Relaxed surfaces of Y2GeP (C2/m)

Miller indices refer to the conventional cell with roughly a = 14.3 Å, b = 4.0 Å, c = 7.0 Å, beta = 99.3°. A slab's termination, or an adsorbate's site, needn't be the most stable one. Unless it was free, the lattice is the bulk crystal's, which may come from another functional.

A (20-1) slab (6 Ge, 6 P and 12 Y atoms), relaxed in r2SCAN:
24
Lattice="4.0594 0 0 2.0297 9.0343 0 0 0 28.8595" pbc="T T F"
P 4.059 5.457 7.579
Y 2.03 3.639 7.771
Y 2.03 7.479 7.914
Ge 2.03 0.681 7.999
Ge 4.059 8.318 10.056
Y 4.059 1.537 10.291
P 2.03 3.569 10.448
Y 4.059 5.421 10.474
Y 4.059 8.608 13.028
P 4.059 1.409 13.056
Y 2.03 3.43 13.2
Ge 4.059 5.682 13.421
Ge 4.059 4.273 15.439
Y 2.03 6.525 15.66
Y 4.059 1.347 15.832
P 4.059 8.545 15.804
Y 4.059 4.533 18.386
P 2.03 6.385 18.411
Y 4.059 8.418 18.568
Ge 4.059 1.637 18.804
Ge 4.059 0.239 20.86
Y 2.03 2.475 20.946
Y 2.03 6.316 21.088
P 4.059 4.497 21.281
